Relaxed structures: monolayer antimonene on Mo(100)

The learned potential PET-MAD placed the sheet on the contact. DFT then relaxed the sheet and the contact's outer planes.

The sheet on a slab of the contact (Mo96Sb22), relaxed in r2SCAN+rVV10:
118
Lattice="0 7.0505 0 -22.3884 -3.5253 0 0 0 27.4005" pbc="T T F"
Mo -14.692 -1.653 7.039
Mo -21.689 -1.432 7.039
Mo -4.897 -0.551 7.039
Mo -11.894 -0.331 7.039
Mo -18.89 -0.11 7.039
Mo -2.099 0.771 7.039
Mo -9.095 0.992 7.039
Mo -16.092 1.212 7.039
Mo -6.297 2.313 7.039
Mo -13.293 2.534 7.039
Mo -20.29 2.754 7.039
Mo -3.498 3.635 7.039
Mo -10.495 3.856 7.039
Mo -17.491 4.076 7.039
Mo -0.7 4.957 7.039
Mo -7.696 5.178 7.039
Mo -19.59 -2.203 8.401
Mo -9.795 -1.102 8.401
Mo -16.791 -0.881 8.401
Mo 0 0 8.401
Mo -6.996 0.22 8.401
Mo -13.993 0.441 8.401
Mo -20.989 0.661 8.401
Mo -4.198 1.542 8.401
Mo -11.194 1.763 8.401
Mo -18.191 1.983 8.401
Mo -1.399 2.864 8.401
Mo -8.396 3.085 8.401
Mo -15.392 3.305 8.401
Mo -5.597 4.407 8.401
Mo -12.594 4.627 8.401
Mo -2.799 5.729 8.401
Mo -14.692 -1.653 10.069
Mo -21.689 -1.432 10.069
Mo -4.897 -0.551 10.069
Mo -11.894 -0.331 10.069
Mo -18.89 -0.11 10.069
Mo -2.099 0.771 10.069
Mo -9.095 0.992 10.069
Mo -16.092 1.212 10.069
Mo -6.297 2.313 10.069
Mo -13.293 2.534 10.069
Mo -20.29 2.754 10.069
Mo -3.498 3.635 10.069
Mo -10.495 3.856 10.069
Mo -17.491 4.076 10.069
Mo -0.7 4.957 10.069
Mo -7.696 5.178 10.069
Mo -19.59 -2.203 11.556
Mo -9.795 -1.102 11.556
Mo -16.791 -0.881 11.556
Mo 0 0 11.556
Mo -6.996 0.22 11.556
Mo -13.993 0.441 11.556
Mo -20.989 0.661 11.556
Mo -4.198 1.542 11.556
Mo -11.194 1.763 11.556
Mo -18.191 1.983 11.556
Mo -1.399 2.864 11.556
Mo -8.396 3.085 11.556
Mo -15.392 3.305 11.556
Mo -5.597 4.407 11.556
Mo -12.594 4.627 11.556
Mo -2.799 5.729 11.556
Mo -14.703 -1.66 13.202
Mo -21.689 -1.446 13.178
Mo -4.884 -0.544 13.181
Mo -11.898 -0.331 13.201
Mo -18.907 -0.121 13.185
Mo -2.094 0.783 13.176
Mo -9.089 0.995 13.201
Mo -16.104 1.205 13.185
Mo -6.28 2.319 13.211
Mo -13.302 2.53 13.203
Mo -20.287 2.739 13.176
Mo -3.486 3.64 13.187
Mo -10.494 3.857 13.199
Mo -17.507 4.077 13.201
Mo -0.704 4.969 13.169
Mo -7.687 5.184 13.203
Mo -22.357 3.513 14.539
Mo -19.583 -2.251 14.611
Mo -9.794 -1.101 14.628
Mo -6.99 0.234 14.646
Mo -14.001 0.436 14.648
Mo -21.016 0.678 14.645
Mo -11.194 1.764 14.63
Mo -8.389 3.085 14.633
Mo -15.408 3.301 14.641
Mo -12.598 4.625 14.63
Mo -2.816 5.752 14.615
Mo -16.803 -0.893 14.663
Mo -4.163 1.572 14.699
Mo -18.228 1.971 14.673
Mo -1.37 2.865 14.694
Mo -5.583 4.416 14.674
Sb -19.061 -0.184 16.348
Sb -4.882 -0.501 16.365
Sb -1.802 0.612 16.364
Sb -16.117 1.199 16.371
Sb -3.338 3.696 16.368
Sb -11.898 -0.339 16.544
Sb -9.107 1.004 16.549
Sb -20.528 2.8 16.507
Sb -10.503 3.857 16.548
Sb -7.735 5.185 16.537
Sb -14.696 -1.692 16.557
Sb -6.307 2.359 16.56
Sb -13.271 2.53 16.554
Sb -17.552 4.056 16.563
Sb -22.319 -0.12 16.998
Sb -19.095 0.886 19.023
Sb -1.061 0.658 19.119
Sb -5.348 -0.563 19.194
Sb -16.457 1.283 19.204
Sb -3.651 3.991 19.23
Sb -0.915 4.85 19.374
Sb -3.497 1.127 20.424

The sheet on a slab of the contact (Mo112Sb22), relaxed in r2SCAN+rVV10:
134
Lattice="0 7.0505 0 -22.3884 -3.5253 0 0 0 28.0215" pbc="T T F"
Mo -19.59 -2.203 7.037
Mo -9.795 -1.102 7.037
Mo -16.791 -0.881 7.037
Mo 0 0 7.037
Mo -6.996 0.22 7.037
Mo -13.993 0.441 7.037
Mo -20.989 0.661 7.037
Mo -4.198 1.542 7.037
Mo -11.194 1.763 7.037
Mo -18.191 1.983 7.037
Mo -1.399 2.864 7.037
Mo -8.396 3.085 7.037
Mo -15.392 3.305 7.037
Mo -5.597 4.407 7.037
Mo -12.594 4.627 7.037
Mo -2.799 5.729 7.037
Mo -14.692 -1.653 8.421
Mo -21.689 -1.432 8.421
Mo -4.897 -0.551 8.421
Mo -11.894 -0.331 8.421
Mo -18.89 -0.11 8.421
Mo -2.099 0.771 8.421
Mo -9.095 0.992 8.421
Mo -16.092 1.212 8.421
Mo -6.297 2.313 8.421
Mo -13.293 2.534 8.421
Mo -20.29 2.754 8.421
Mo -3.498 3.635 8.421
Mo -10.495 3.856 8.421
Mo -17.491 4.076 8.421
Mo -0.7 4.957 8.421
Mo -7.696 5.178 8.421
Mo -19.59 -2.203 10.023
Mo -9.795 -1.102 10.023
Mo -16.791 -0.881 10.023
Mo 0 0 10.023
Mo -6.996 0.22 10.023
Mo -13.993 0.441 10.023
Mo -20.989 0.661 10.023
Mo -4.198 1.542 10.023
Mo -11.194 1.763 10.023
Mo -18.191 1.983 10.023
Mo -1.399 2.864 10.023
Mo -8.396 3.085 10.023
Mo -15.392 3.305 10.023
Mo -5.597 4.407 10.023
Mo -12.594 4.627 10.023
Mo -2.799 5.729 10.023
Mo -14.692 -1.653 11.61
Mo -21.689 -1.432 11.61
Mo -4.897 -0.551 11.61
Mo -11.894 -0.331 11.61
Mo -18.89 -0.11 11.61
Mo -2.099 0.771 11.61
Mo -9.095 0.992 11.61
Mo -16.092 1.212 11.61
Mo -6.297 2.313 11.61
Mo -13.293 2.534 11.61
Mo -20.29 2.754 11.61
Mo -3.498 3.635 11.61
Mo -10.495 3.856 11.61
Mo -17.491 4.076 11.61
Mo -0.7 4.957 11.61
Mo -7.696 5.178 11.61
Mo -19.59 -2.203 13.156
Mo -9.795 -1.102 13.156
Mo -16.791 -0.881 13.156
Mo 0 0 13.156
Mo -6.996 0.22 13.156
Mo -13.993 0.441 13.156
Mo -20.989 0.661 13.156
Mo -4.198 1.542 13.156
Mo -11.194 1.763 13.156
Mo -18.191 1.983 13.156
Mo -1.399 2.864 13.156
Mo -8.396 3.085 13.156
Mo -15.392 3.305 13.156
Mo -5.597 4.407 13.156
Mo -12.594 4.627 13.156
Mo -2.799 5.729 13.156
Mo -21.675 -1.437 14.727
Mo -4.889 -0.545 14.737
Mo -18.899 -0.117 14.744
Mo -2.112 0.792 14.7
Mo -16.106 1.203 14.743
Mo -20.276 2.741 14.733
Mo -3.488 3.637 14.739
Mo -0.696 4.956 14.715
Mo -14.7 -1.664 14.754
Mo -11.896 -0.334 14.759
Mo -9.088 0.994 14.759
Mo -6.285 2.318 14.766
Mo -13.3 2.526 14.76
Mo -10.493 3.856 14.759
Mo -17.503 4.072 14.755
Mo -7.688 5.185 14.76
Mo -0.001 7.042 16.094
Mo -19.601 -2.243 16.245
Mo -9.79 -1.097 16.215
Mo -6.981 0.235 16.241
Mo -14 0.424 16.237
Mo -11.191 1.758 16.216
Mo -8.38 3.089 16.223
Mo -15.408 3.307 16.231
Mo -12.596 4.621 16.215
Mo -2.818 5.744 16.189
Mo -16.806 -0.93 16.259
Mo -21.031 0.702 16.299
Mo -4.156 1.587 16.294
Mo -18.218 1.979 16.252
Mo -1.349 2.856 16.271
Mo -5.578 4.408 16.276
Sb -4.885 -0.514 17.937
Sb -19.027 -0.14 17.946
Sb -1.857 0.616 17.896
Sb -16.102 1.2 17.928
Sb -3.279 3.719 17.957
Sb -11.893 -0.341 18.13
Sb -9.091 1.009 18.134
Sb -13.26 2.526 18.133
Sb -20.728 2.9 18.088
Sb -10.492 3.858 18.129
Sb -7.726 5.189 18.148
Sb -14.716 -1.702 18.151
Sb -6.269 2.376 18.157
Sb -17.598 4.045 18.173
Sb -22.129 -0.552 18.548
Sb -2.098 0.968 20.725
Sb -4.557 -0.457 20.799
Sb -18.834 0.216 20.772
Sb -16.26 0.918 20.763
Sb -21.883 3.23 20.839
Sb -3.415 3.946 20.849
Sb -0.573 4.162 21.105
